Relaxed crystal structures

CaB2C6 (P6/mmm), relaxed in rev-vdW-DF2:
{"group": "P6/mmm", "cell": {"a": 5.2, "c": 4.386}, "sites": [["Ca", "1a", 0, 0, 0], ["B", "2d", "1/3", "2/3", 0.5], ["C", "6m", 0.1622, 0.3244, 0.5]]}
